Relaxed crystal structures

YGa2 (P6/mmm), relaxed in revTPSS:
{"group": "P6/mmm", "cell": {"a": 4.18, "c": 4.031}, "sites": [["Y", "1a", 0, 0, 0], ["Ga", "2d", "1/3", "2/3", 0.5]]}
